Relaxed structures from a DFT study of gaseous RuH2(PF3)4; name: dihydridotetrakis(trifluorophosphine)ruthenium

They can include metastable forms and fragments. An ion may have rearranged or come apart. Learned potentials proposed many of the starting structures.

The neutral form of RuH2(PF3)4 (12 F, 2 H, 4 P and 1 Ru atoms, singlet), relaxed in ωB97X-D3(BJ):
19
pbc="F F F"
Ru -0.031 0.115 -0.354
H -1.142 -0.051 -1.539
H 0.783 1.036 -1.429
F -1.483 2.785 -1.411
P -1.158 1.988 -0.12
F -2.592 1.951 0.492
F -0.578 3.162 0.729
F -1.862 -0.575 2.279
P -1.264 -1.176 0.968
F -2.565 -1.822 0.404
F -0.627 -2.463 1.585
F 0.815 -1.307 -3.113
P 0.904 -1.465 -1.571
F 2.431 -1.751 -1.462
F 0.384 -2.933 -1.464
F 2.36 1.863 1.028
P 1.583 0.516 1.119
F 1.23 0.57 2.642
F 2.81 -0.444 1.216

The cation of RuH2(PF3)4 (12 F, 2 H, 4 P and 1 Ru atoms, charge +1, doublet), relaxed in ωB97X-D3(BJ):
19
pbc="F F F"
Ru 0.029 -0.057 -0.084
H -1.174 -0.404 -1.108
H 1.041 0.854 -0.96
F -1.153 2.173 -2.045
P -1.039 1.821 -0.556
F -2.509 1.925 -0.109
F -0.462 3.126 0.019
F -1.887 -0.501 2.577
P -1.366 -1.263 1.343
F -2.675 -1.82 0.762
F -0.766 -2.523 1.994
F 0.477 -0.535 -3.211
P 0.755 -1.175 -1.845
F 2.269 -1.436 -1.934
F 0.201 -2.595 -2.058
F 2.053 1.968 1.577
P 1.685 0.478 1.469
F 1.457 0.123 2.953
F 3.063 -0.16 1.216

The anion of RuH2(PF3)4 (12 F, 2 H, 4 P and 1 Ru atoms, charge -1, doublet), relaxed in ωB97X-D3(BJ):
19
pbc="F F F"
Ru -0.043 0.099 -0.338
H -1.169 0.021 -1.51
H 0.646 1.119 -1.403
F -1.674 2.866 -1.117
P -1.247 2.041 0.186
F -2.845 1.472 0.313
F -0.017 3.181 0.467
F -1.794 -0.702 2.345
P -1.295 -1.185 0.933
F -2.678 -1.724 0.418
F -0.744 -2.587 1.422
F 0.917 -1.218 -3.121
P 0.94 -1.393 -1.559
F 2.493 -1.672 -1.45
F 0.493 -2.909 -1.56
F 2.74 1.505 0.719
P 1.558 0.543 1.101
F 1.247 1.175 2.509
F 2.47 -0.632 1.644
